Relaxed structures from a DFT study of WOI3 adsorbed on W(110)

They can include metastable forms and reference structures, such as a clean host or a free molecule. Learned potentials proposed many of the starting structures, and made any amorphous part.

A slab (I3OW65), relaxed in rev-vdW-DF2 with the first 32 atoms held:
69
Lattice="10.9878 0 0 -3.6626 10.3594 0 0 0 22.5" pbc="T T F"
W 0 0 6
W 2.747 0 6
W 5.494 0 6
W 8.241 0 6
W -0.916 2.59 6
W 1.831 2.59 6
W 4.578 2.59 6
W 7.325 2.59 6
W -1.831 5.18 6
W 0.916 5.18 6
W 3.663 5.18 6
W 6.41 5.18 6
W -2.747 7.769 6
W 0 7.769 6
W 2.747 7.769 6
W 5.494 7.769 6
W 0.916 1.295 8.243
W 3.663 1.295 8.243
W 6.41 1.295 8.243
W 9.156 1.295 8.243
W 0 3.885 8.243
W 2.747 3.885 8.243
W 5.494 3.885 8.243
W 8.241 3.885 8.243
W -0.916 6.475 8.243
W 1.831 6.475 8.243
W 4.578 6.475 8.243
W 7.325 6.475 8.243
W -1.831 9.064 8.243
W 0.916 9.064 8.243
W 3.663 9.064 8.243
W 6.41 9.064 8.243
W 2.746 0.005 10.487
W 5.507 0.013 10.485
W 1.824 2.592 10.482
W 4.576 2.594 10.486
W 7.326 2.586 10.487
W 10.065 2.572 10.475
W 0.918 5.2 10.51
W 3.649 5.202 10.498
W 6.418 5.172 10.504
W 9.156 5.151 10.495
W 0.031 7.788 10.474
W 2.752 7.779 10.487
W 5.503 7.759 10.492
W 8.232 7.772 10.477
W 7.324 10.34 10.468
W 4.578 10.355 10.491
W 3.693 1.279 12.638
W 9.149 1.285 12.629
W 5.492 3.873 12.641
W -0.933 6.547 12.61
W 3.66 9.035 12.649
W 0.92 1.272 12.67
W 6.417 1.288 12.65
W 2.785 3.83 12.657
W -0.031 3.86 12.693
W 8.26 3.869 12.747
W 4.576 6.468 12.659
W 7.285 6.477 12.706
W 6.401 9.046 12.659
W -1.896 9.116 12.665
W 0.943 9.056 12.67
W 1.905 6.439 12.919
W -0.19 5.452 14.719
O 1.568 6.189 14.824
I -0.624 8.417 15.046
I 1.306 2.872 15.052
I 7.984 5.12 15.332

A slab (I3OW65), relaxed in rev-vdW-DF2 with the first 32 atoms held:
69
Lattice="10.9878 0 0 -3.6626 10.3594 0 0 0 22.5" pbc="T T F"
W 0 0 6
W 2.747 0 6
W 5.494 0 6
W 8.241 0 6
W -0.916 2.59 6
W 1.831 2.59 6
W 4.578 2.59 6
W 7.325 2.59 6
W -1.831 5.18 6
W 0.916 5.18 6
W 3.663 5.18 6
W 6.41 5.18 6
W -2.747 7.769 6
W 0 7.769 6
W 2.747 7.769 6
W 5.494 7.769 6
W 0.916 1.295 8.243
W 3.663 1.295 8.243
W 6.41 1.295 8.243
W 9.156 1.295 8.243
W 0 3.885 8.243
W 2.747 3.885 8.243
W 5.494 3.885 8.243
W 8.241 3.885 8.243
W -0.916 6.475 8.243
W 1.831 6.475 8.243
W 4.578 6.475 8.243
W 7.325 6.475 8.243
W -1.831 9.064 8.243
W 0.916 9.064 8.243
W 3.663 9.064 8.243
W 6.41 9.064 8.243
W 2.74 0.003 10.495
W 8.237 0.002 10.485
W 10.984 0.003 10.501
W 1.831 2.592 10.486
W 4.582 2.597 10.474
W 7.319 2.595 10.486
W 10.069 2.593 10.485
W -1.816 5.207 10.457
W 0.914 5.183 10.487
W 3.676 5.17 10.499
W 6.404 5.173 10.474
W -0.01 7.776 10.521
W 2.743 7.77 10.486
W 5.492 7.769 10.486
W 8.236 7.775 10.495
W 1.811 10.336 10.457
W 3.634 1.335 12.637
W 6.409 1.269 12.644
W 8.265 3.894 12.644
W 7.278 6.489 12.637
W 0.872 1.319 12.652
W 0.016 3.883 12.652
W 2.739 3.888 12.654
W -0.87 6.425 12.674
W 1.826 6.478 12.673
W 4.572 6.481 12.654
W 0.978 9.038 12.674
W 3.671 9.05 12.653
W -1.859 9.085 12.746
W 6.372 9.098 12.652
W 9.143 1.305 12.776
W 5.466 3.905 12.859
W 7.263 2.634 14.629
O 5.753 3.702 14.834
I -2.35 7.156 14.992
I -0.205 10.19 14.992
I 9.348 1.161 15.677

A slab (I3OW65), relaxed in rev-vdW-DF2 with the first 32 atoms held:
69
Lattice="10.9878 0 0 -3.6626 10.3594 0 0 0 22.5" pbc="T T F"
W 0 0 6
W 2.747 0 6
W 5.494 0 6
W 8.241 0 6
W -0.916 2.59 6
W 1.831 2.59 6
W 4.578 2.59 6
W 7.325 2.59 6
W -1.831 5.18 6
W 0.916 5.18 6
W 3.663 5.18 6
W 6.41 5.18 6
W -2.747 7.769 6
W 0 7.769 6
W 2.747 7.769 6
W 5.494 7.769 6
W 0.916 1.295 8.243
W 3.663 1.295 8.243
W 6.41 1.295 8.243
W 9.156 1.295 8.243
W 0 3.885 8.243
W 2.747 3.885 8.243
W 5.494 3.885 8.243
W 8.241 3.885 8.243
W -0.916 6.475 8.243
W 1.831 6.475 8.243
W 4.578 6.475 8.243
W 7.325 6.475 8.243
W -1.831 9.064 8.243
W 0.916 9.064 8.243
W 3.663 9.064 8.243
W 6.41 9.064 8.243
W 2.746 0 10.487
W 5.504 0.012 10.486
W 1.827 2.59 10.477
W 4.577 2.594 10.487
W 7.323 2.592 10.492
W 10.062 2.574 10.473
W 9.163 5.149 10.491
W 0.918 5.199 10.513
W 3.652 5.202 10.498
W 6.424 5.168 10.501
W 0.026 7.78 10.484
W 2.747 7.779 10.489
W 5.494 7.764 10.482
W 8.236 7.769 10.479
W 7.322 10.342 10.465
W 4.574 10.358 10.492
W 3.695 1.275 12.635
W 9.148 1.282 12.626
W -0.957 6.53 12.649
W 7.297 6.494 12.642
W 3.656 9.04 12.648
W 0.918 1.273 12.662
W 6.413 1.288 12.654
W 2.799 3.829 12.658
W -0.016 3.868 12.67
W 5.505 3.882 12.654
W 4.582 6.477 12.656
W -1.902 9.111 12.668
W 0.936 9.05 12.68
W 6.396 9.057 12.652
W 8.246 3.887 12.79
W 1.909 6.44 12.912
W -0.115 5.381 14.729
O 1.6 6.218 14.826
I 1.375 2.841 15.043
I -0.668 8.339 15.047
I 8.483 4.228 15.672

A slab (I3OW65), relaxed in rev-vdW-DF2 with the first 32 atoms held:
69
Lattice="10.9878 0 0 -3.6626 10.3594 0 0 0 22.5" pbc="T T F"
W 0 0 6
W 2.747 0 6
W 5.494 0 6
W 8.241 0 6
W -0.916 2.59 6
W 1.831 2.59 6
W 4.578 2.59 6
W 7.325 2.59 6
W -1.831 5.18 6
W 0.916 5.18 6
W 3.663 5.18 6
W 6.41 5.18 6
W -2.747 7.769 6
W 0 7.769 6
W 2.747 7.769 6
W 5.494 7.769 6
W 0.916 1.295 8.243
W 3.663 1.295 8.243
W 6.41 1.295 8.243
W 9.156 1.295 8.243
W 0 3.885 8.243
W 2.747 3.885 8.243
W 5.494 3.885 8.243
W 8.241 3.885 8.243
W -0.916 6.475 8.243
W 1.831 6.475 8.243
W 4.578 6.475 8.243
W 7.325 6.475 8.243
W -1.831 9.064 8.243
W 0.916 9.064 8.243
W 3.663 9.064 8.243
W 6.41 9.064 8.243
W 6.383 5.14 10.439
W 0.013 0.011 10.49
W 2.756 0.022 10.472
W -0.917 2.597 10.501
W 1.82 2.603 10.495
W 4.58 2.576 10.495
W 7.331 2.574 10.493
W -1.819 5.184 10.49
W 0.901 5.203 10.487
W 3.658 5.166 10.483
W -2.736 7.781 10.479
W -0.007 7.776 10.511
W 2.761 7.761 10.493
W 5.496 7.753 10.483
W 1.843 10.335 10.492
W 4.571 10.352 10.484
W 3.661 1.305 12.63
W 2.751 3.887 12.641
W 7.309 6.406 12.594
W 1.832 6.481 12.64
W 0.976 9.076 12.645
W 0.981 1.273 12.685
W 6.438 1.287 12.701
W 9.185 1.295 12.671
W -0.032 3.939 12.701
W 5.442 3.917 12.66
W 8.225 3.869 12.676
W 4.566 6.464 12.701
W -1.832 9.093 12.702
W 3.664 9.104 12.694
W 6.406 9.071 12.709
W -0.896 6.482 12.797
O -1.221 7.813 14.361
W 7.805 7.805 14.545
I -0.299 2.215 14.999
I 6.684 3.013 15.011
I 4.972 8.014 15.15

A slab (I3OW65), relaxed in rev-vdW-DF2 with the first 32 atoms held:
69
Lattice="10.9878 0 0 -3.6626 10.3594 0 0 0 22.5" pbc="T T F"
W 0 0 6
W 2.747 0 6
W 5.494 0 6
W 8.241 0 6
W -0.916 2.59 6
W 1.831 2.59 6
W 4.578 2.59 6
W 7.325 2.59 6
W -1.831 5.18 6
W 0.916 5.18 6
W 3.663 5.18 6
W 6.41 5.18 6
W -2.747 7.769 6
W 0 7.769 6
W 2.747 7.769 6
W 5.494 7.769 6
W 0.916 1.295 8.243
W 3.663 1.295 8.243
W 6.41 1.295 8.243
W 9.156 1.295 8.243
W 0 3.885 8.243
W 2.747 3.885 8.243
W 5.494 3.885 8.243
W 8.241 3.885 8.243
W -0.916 6.475 8.243
W 1.831 6.475 8.243
W 4.578 6.475 8.243
W 7.325 6.475 8.243
W -1.831 9.064 8.243
W 0.916 9.064 8.243
W 3.663 9.064 8.243
W 6.41 9.064 8.243
W 2.774 0.004 10.493
W 5.499 0.032 10.483
W -0.915 2.589 10.48
W 1.852 2.576 10.503
W 4.585 2.598 10.487
W 7.33 2.605 10.485
W 0.908 5.184 10.5
W 3.649 5.185 10.494
W 6.404 5.179 10.493
W 9.153 5.174 10.484
W -0.023 7.759 10.49
W 2.752 7.767 10.482
W 5.479 7.77 10.478
W 8.226 7.753 10.468
W -3.661 10.352 10.481
W 4.584 10.356 10.494
W 0.87 1.315 12.623
W 9.161 1.304 12.637
W -0.006 3.881 12.642
W 8.237 3.884 12.646
W 7.316 6.457 12.621
W 0.971 9.075 12.626
W 6.39 1.322 12.669
W 2.741 3.886 12.661
W 5.467 3.871 12.652
W 1.842 6.442 12.709
W -0.927 6.473 12.722
W 4.561 6.461 12.661
W -1.856 9.04 12.666
W 3.729 9.016 12.676
W 6.405 9.083 12.705
W 3.602 1.346 12.907
W -0.388 9.453 14.734
O 3.418 0.985 14.83
I 2.604 10.007 15.041
I 0.304 6.694 15.323
I -3.19 9.215 15.302

A slab (I3OW65), relaxed in rev-vdW-DF2 with the first 32 atoms held:
69
Lattice="10.9878 0 0 -3.6626 10.3594 0 0 0 22.5" pbc="T T F"
W 0 0 6
W 2.747 0 6
W 5.494 0 6
W 8.241 0 6
W -0.916 2.59 6
W 1.831 2.59 6
W 4.578 2.59 6
W 7.325 2.59 6
W -1.831 5.18 6
W 0.916 5.18 6
W 3.663 5.18 6
W 6.41 5.18 6
W -2.747 7.769 6
W 0 7.769 6
W 2.747 7.769 6
W 5.494 7.769 6
W 0.916 1.295 8.243
W 3.663 1.295 8.243
W 6.41 1.295 8.243
W 9.156 1.295 8.243
W 0 3.885 8.243
W 2.747 3.885 8.243
W 5.494 3.885 8.243
W 8.241 3.885 8.243
W -0.916 6.475 8.243
W 1.831 6.475 8.243
W 4.578 6.475 8.243
W 7.325 6.475 8.243
W -1.831 9.064 8.243
W 0.916 9.064 8.243
W 3.663 9.064 8.243
W 6.41 9.064 8.243
W -0.912 2.588 10.485
W 1.852 2.614 10.457
W 4.585 2.587 10.495
W 7.329 2.587 10.501
W -1.83 5.181 10.486
W 0.919 5.18 10.487
W 3.672 5.173 10.521
W 6.415 5.174 10.495
W 5.478 7.742 10.456
W -2.742 7.776 10.474
W -0.014 7.78 10.499
W 2.748 7.767 10.487
W -3.657 10.355 10.487
W -0.92 10.353 10.474
W 1.831 10.357 10.486
W 4.581 10.356 10.484
W 0.916 1.321 12.644
W 3.692 1.256 12.638
W 7.372 6.461 12.637
W 6.385 9.055 12.643
W 6.453 1.272 12.652
W -0.009 3.9 12.653
W 2.685 3.911 12.674
W 5.521 3.867 12.747
W 8.277 3.852 12.651
W -0.91 6.468 12.654
W 1.837 6.471 12.672
W 4.533 6.525 12.673
W 0.923 9.061 12.654
W 3.646 9.068 12.653
W 9.169 1.286 12.777
W -1.803 9.045 12.859
W -3.601 10.315 14.628
O -2.089 9.249 14.833
I 3.86 2.759 14.994
I 6.01 5.789 14.991
I 8.962 1.426 15.677
